Relaxed crystal structures

Ti2Ga2N (R-3m), relaxed in r2SCAN:
{"group": "R-3m", "cell": {"a": 2.997, "c": 27.204}, "sites": [["Ti", "6c", 0, 0, 0.2909], ["Ga", "6c", 0, 0, 0.4547], ["N", "3a", 0, 0, 0]]}

Ti2Ga2N (C2/m), relaxed in r2SCAN:
{"group": "C2/m", "cell": {"a": 5.151, "b": 9.026, "c": 17.78, "beta": 97.99}, "sites": [["Ti", "2a", 0, 0, 0], ["Ti", "4g", 0, 0.3362, 0], ["N", "4i", 0.6989, 0, 0.0702], ["N", "8j", 0.7011, 0.3348, 0.0707], ["Ti", "4i", 0.4021, 0, 0.1397], ["Ti", "8j", 0.3972, 0.333, 0.1332], ["Ga", "4i", 0.09, 0, 0.2557], ["Ga", "8j", 0.1252, 0.3212, 0.2581], ["Ti", "4i", 0.8232, 0, 0.3755], ["Ga", "8j", 0.8309, 0.334, 0.3816], ["Ti", "2d", 0, 0.5, 0.5], ["Ga", "4h", 0, 0.1588, 0.5]]}

Ti2Ga2N (C2/m), relaxed in r2SCAN:
{"group": "C2/m", "cell": {"a": 5.216, "b": 8.939, "c": 43.532, "beta": 96.49}, "sites": [["N", "2a", 0, 0, 0], ["N", "4g", 0, 0.3334, 0], ["Ti", "4i", 0.3609, 0, 0.029], ["Ti", "8j", 0.3605, 0.3334, 0.029], ["N", "4i", 0.7197, 0, 0.0568], ["N", "8j", 0.7197, 0.3333, 0.0568], ["Ti", "4i", 0.0774, 0, 0.083], ["Ti", "8j", 0.0776, 0.3334, 0.0831], ["Ga", "4i", 0.4565, 0, 0.1331], ["Ga", "8j", 0.4566, 0.3334, 0.1331], ["Ti", "4i", 0.171, 0, 0.1832], ["Ti", "8j", 0.1716, 0.3333, 0.1831], ["N", "4i", 0.8642, 0, 0.2099], ["N", "8j", 0.8636, 0.3331, 0.2099], ["Ti", "4i", 0.5536, 0, 0.2363], ["Ti", "8j", 0.5568, 0.3323, 0.2366], ["Ga", "4i", 0.2674, 0, 0.2867], ["Ga", "8j", 0.2922, 0.345, 0.2865], ["Ga", "8j", 0.0744, 0.3592, 0.3353], ["Ti", "4i", 0.081, 0, 0.3446], ["Ga", "8j", 0.3796, 0.2489, 0.38], ["Ti", "4i", 0.6601, 0, 0.4053], ["Ga", "4i", 0.1615, 0, 0.4069], ["Ga", "8j", 0.4413, 0.2507, 0.4396], ["Ti", "4i", 0.2209, 0, 0.4688], ["Ga", "4i", 0.7202, 0, 0.4687], ["Ga", "4h", 0, 0.2501, 0.5]]}

Ti2Ga2N (C2/m), relaxed in r2SCAN:
{"group": "C2/m", "cell": {"a": 5.259, "b": 8.86, "c": 25.651, "beta": 91.64}, "sites": [["N", "2a", 0, 0, 0], ["N", "4g", 0, 0.3336, 0], ["Ti", "4i", 0.6704, 0, 0.0492], ["Ti", "8j", 0.6749, 0.3329, 0.0483], ["N", "4i", 0.3492, 0, 0.0961], ["N", "8j", 0.3474, 0.3329, 0.0958], ["Ti", "4i", 0.0188, 0, 0.1389], ["Ti", "8j", 0.023, 0.3325, 0.1411], ["Ga", "8j", 0.7069, 0.3515, 0.2212], ["Ti", "4i", 0.7152, 0, 0.2382], ["Ga", "8j", 0.4699, 0.2499, 0.2983], ["Ti", "4i", 0.232, 0, 0.3393], ["Ga", "4i", 0.731, 0, 0.3437], ["Ga", "8j", 0.4865, 0.2499, 0.3982], ["Ti", "4i", 0.7425, 0, 0.4478], ["Ga", "4i", 0.2427, 0, 0.4469], ["Ga", "4h", 0, 0.2495, 0.5]]}

Ti2Ga2N (P21/m), relaxed in r2SCAN:
{"group": "P2_1/m", "cell": {"a": 12.258, "b": 2.998, "c": 11.561, "beta": 89.67}, "sites": [["Ti", "2e", 0.1076, 0.75, -0.0008], ["Ti", "2e", 0.3099, 0.25, 0.0098], ["Ti", "2e", 0.7469, 0.25, 0.2052], ["Ti", "2e", 0.962, 0.75, 0.2053], ["Ti", "2e", 0.1718, 0.25, 0.2078], ["Ti", "2e", 0.3823, 0.75, 0.2111], ["N", "2e", 0.8176, 0.75, 0.1098], ["N", "2e", 0.0324, 0.25, 0.1078], ["N", "2e", 0.2448, 0.75, 0.112], ["Ga", "2e", 0.5344, 0.25, 0.0971], ["Ga", "2e", 0.6878, 0.75, 0.3972], ["Ga", "2e", 0.898, 0.25, 0.3903], ["Ga", "2e", 0.1008, 0.75, 0.3933], ["Ga", "2e", 0.3036, 0.25, 0.393], ["Ga", "2e", 0.5224, 0.25, 0.3383]]}

Ti2Ga2N (P63/mmc), relaxed in r2SCAN:
{"group": "P6_3/mmc", "cell": {"a": 2.999, "c": 18.144}, "sites": [["N", "2a", 0, 0, 0], ["Ti", "4f", "1/3", "2/3", 0.0634], ["Ga", "4f", "2/3", "1/3", 0.182]]}

Ti2Ga2N (P-3m1), relaxed in r2SCAN:
{"group": "P-3m1", "cell": {"a": 3, "c": 26.841}, "sites": [["Ti", "2d", "1/3", "2/3", 0.0429], ["Ti", "2d", "1/3", "2/3", 0.2038], ["Ti", "2d", "1/3", "2/3", 0.7101], ["Ga", "2d", "1/3", "2/3", 0.3687], ["Ga", "2d", "1/3", "2/3", 0.4618], ["Ga", "2d", "1/3", "2/3", 0.8766], ["N", "1a", 0, 0, 0], ["N", "2c", 0, 0, 0.2468]]}

Ti2Ga2N (P-3m1), relaxed in r2SCAN:
{"group": "P-3m1", "cell": {"a": 2.993, "c": 135.266}, "sites": [["N", "1a", 0, 0, 0], ["N", "2c", 0, 0, 0.049], ["N", "2c", 0, 0, 0.0981], ["N", "2c", 0, 0, 0.1471], ["N", "2c", 0, 0, 0.1961], ["N", "2c", 0, 0, 0.2451], ["N", "2c", 0, 0, 0.2942], ["N", "2c", 0, 0, 0.3432], ["Ti", "2d", "1/3", "2/3", 0.0085], ["Ti", "2d", "1/3", "2/3", 0.0405], ["Ti", "2d", "2/3", "1/3", 0.0576], ["Ti", "2d", "2/3", "1/3", 0.0895], ["Ti", "2d", "1/3", "2/3", 0.1066], ["Ti", "2d", "1/3", "2/3", 0.1386], ["Ti", "2d", "2/3", "1/3", 0.1556], ["Ti", "2d", "2/3", "1/3", 0.1876], ["Ti", "2d", "1/3", "2/3", 0.2046], ["Ti", "2d", "1/3", "2/3", 0.2366], ["Ti", "2d", "2/3", "1/3", 0.2537], ["Ti", "2d", "2/3", "1/3", 0.2857], ["Ti", "2d", "1/3", "2/3", 0.3027], ["Ti", "2d", "1/3", "2/3", 0.3347], ["Ti", "2d", "2/3", "1/3", 0.3518], ["Ga", "2d", "2/3", "1/3", 0.0245], ["Ga", "2d", "1/3", "2/3", 0.0735], ["Ga", "2d", "2/3", "1/3", 0.1226], ["Ga", "2d", "1/3", "2/3", 0.1716], ["Ga", "2d", "2/3", "1/3", 0.2206], ["Ga", "2d", "1/3", "2/3", 0.2697], ["Ga", "2d", "2/3", "1/3", 0.3187], ["Ga", "2d", "1/3", "2/3", 0.3675], ["Ga", "2d", "1/3", "2/3", 0.386], ["Ga", "2d", "2/3", "1/3", 0.4016], ["Ga", "2d", "2/3", "1/3", 0.4207], ["Ga", "2c", 0, 0, 0.437], ["Ga", "2c", 0, 0, 0.4563], ["Ga", "2d", "1/3", "2/3", 0.4727], ["Ga", "2d", "1/3", "2/3", 0.4919]]}

Ti2Ga2N (P-6m2), relaxed in r2SCAN:
{"group": "P-6m2", "cell": {"a": 2.99, "c": 18.248}, "sites": [["Ti", "2g", 0, 0, 0.3814], ["Ti", "2h", "1/3", "2/3", 0.2547], ["Ga", "1a", 0, 0, 0], ["Ga", "1d", "1/3", "2/3", 0.5], ["Ga", "2g", 0, 0, 0.1372], ["N", "2i", "2/3", "1/3", 0.318]]}

Ti2Ga2N (Cm), relaxed in r2SCAN:
{"group": "Cm", "cell": {"a": 5.221, "b": 8.936, "c": 43.336, "beta": 91.4}, "sites": [["N", "2a", 0, 0, 0], ["N", "4b", 0.0001, 0.3333, 0], ["Ti", "2a", 0.3391, 0, 0.029], ["Ti", "4b", 0.3393, 0.3333, 0.029], ["N", "2a", 0.6777, 0, 0.0567], ["N", "4b", 0.6777, 0.3334, 0.0568], ["Ti", "2a", 0.0162, 0, 0.083], ["Ti", "4b", 0.0162, 0.3333, 0.083], ["Ga", "2a", 0.3577, 0, 0.1329], ["Ga", "4b", 0.3582, 0.3335, 0.133], ["Ti", "2a", 0.0366, 0, 0.1829], ["Ti", "4b", 0.0364, 0.3338, 0.1829], ["N", "2a", 0.707, 0, 0.2097], ["N", "4b", 0.7097, 0.3327, 0.2095], ["Ti", "2a", 0.3788, 0, 0.2368], ["Ti", "4b", 0.3812, 0.3334, 0.236], ["Ga", "2a", 0.0778, 0, 0.2933], ["Ga", "4b", 0.0622, 0.3387, 0.2838], ["Ga", "4b", 0.3431, 0.2566, 0.3334], ["Ti", "2a", 0.0931, 0, 0.362], ["Ga", "2a", 0.5913, 0, 0.3577], ["Ga", "4b", 0.3496, 0.2489, 0.3938], ["Ti", "2a", 0.6092, 0, 0.4234], ["Ga", "2a", 0.1083, 0, 0.423], ["Ga", "4b", 0.3632, 0.2498, 0.455], ["Ti", "2a", 0.1185, 0, 0.4844], ["Ga", "2a", 0.6187, 0, 0.4846], ["Ga", "4b", 0.3754, 0.2503, 0.5164], ["Ti", "2a", 0.6299, 0, 0.5453], ["Ga", "2a", 0.1307, 0, 0.546], ["Ga", "4b", 0.3894, 0.2504, 0.5782], ["Ti", "2a", 0.1477, 0, 0.6077], ["Ga", "2a", 0.6468, 0, 0.6053], ["Ga", "4b", 0.3987, 0.249, 0.642], ["Ti", "2a", 0.6503, 0, 0.6644], ["Ga", "2a", 0.1589, 0, 0.668], ["Ga", "2a", 0.9329, 0, 0.7167], ["Ga", "4b", 0.9401, 0.3283, 0.712], ["Ti", "2a", 0.616, 0, 0.7638], ["Ti", "4b", 0.6216, 0.3329, 0.7638], ["N", "2a", 0.2915, 0, 0.7906], ["N", "4b", 0.2922, 0.3343, 0.7904], ["Ti", "2a", 0.9638, 0, 0.8171], ["Ti", "4b", 0.9642, 0.3331, 0.8171], ["Ga", "2a", 0.6422, 0, 0.8671], ["Ga", "4b", 0.6428, 0.3334, 0.8671], ["Ti", "2a", 0.9841, 0, 0.9171], ["Ti", "4b", 0.9843, 0.3333, 0.9171], ["N", "2a", 0.3226, 0, 0.9433], ["N", "4b", 0.3225, 0.3334, 0.9433], ["Ti", "2a", 0.6611, 0, 0.9711], ["Ti", "4b", 0.6609, 0.3333, 0.971]]}

Ti18Ga22N9 (C2/m), no spin, relaxed in r2SCAN:
{"group": "C2/m", "cell": {"a": 5.231, "b": 8.929, "c": 28.865, "beta": 96.23}, "sites": [["N", "2a", 0, 0, 0], ["N", "4g", 0, 0.3332, 0], ["Ti", "4i", 0.6932, 0, 0.0437], ["Ti", "8j", 0.6933, 0.3334, 0.0437], ["N", "4i", 0.3862, 0, 0.0856], ["N", "8j", 0.3853, 0.3345, 0.0858], ["Ti", "4i", 0.0791, 0, 0.1251], ["Ti", "8j", 0.0746, 0.3329, 0.1252], ["Ga", "4i", 0.7964, 0, 0.1963], ["Ga", "8j", 0.7942, 0.3283, 0.2034], ["Ga", "4i", 0.6055, 0, 0.2698], ["Ti", "4i", 0.117, 0, 0.2754], ["Ga", "8j", 0.3854, 0.249, 0.3093], ["Ti", "4i", 0.6606, 0, 0.3609], ["Ga", "4i", 0.1631, 0, 0.3646], ["Ga", "8j", 0.4409, 0.2502, 0.4058], ["Ti", "4i", 0.224, 0, 0.4548], ["Ga", "4i", 0.7225, 0, 0.4536], ["Ga", "4h", 0, 0.2498, 0.5]]}

Ti2Ga2N (R-3m), relaxed in r2SCAN:
{"group": "R-3m", "cell": {"a": 3.002, "c": 80.51}, "sites": [["N", "3a", 0, 0, 0], ["N", "6c", 0, 0, 0.0822], ["Ti", "6c", 0, 0, 0.681], ["Ti", "6c", 0, 0, 0.7346], ["Ti", "6c", 0, 0, 0.4299], ["Ga", "6c", 0, 0, 0.3745], ["Ga", "6c", 0, 0, 0.7895], ["Ga", "6c", 0, 0, 0.8206]]}

Ti2Ga2N (P-3m1), relaxed in r2SCAN:
{"group": "P-3m1", "cell": {"a": 3, "c": 53.953}, "sites": [["Ti", "2c", 0, 0, 0.1053], ["Ti", "2d", "1/3", "2/3", 0.0625], ["Ti", "2d", "1/3", "2/3", 0.2731], ["Ti", "2d", "1/3", "2/3", 0.3531], ["Ti", "2d", "1/3", "2/3", 0.6041], ["Ti", "2d", "1/3", "2/3", 0.7696], ["Ga", "2c", 0, 0, 0.0228], ["Ga", "2d", "1/3", "2/3", 0.145], ["Ga", "2d", "1/3", "2/3", 0.1906], ["Ga", "2d", "1/3", "2/3", 0.4351], ["Ga", "2d", "1/3", "2/3", 0.4813], ["Ga", "2d", "1/3", "2/3", 0.6869], ["N", "2c", 0, 0, 0.2516], ["N", "2c", 0, 0, 0.3745], ["N", "2d", "1/3", "2/3", 0.9161]]}
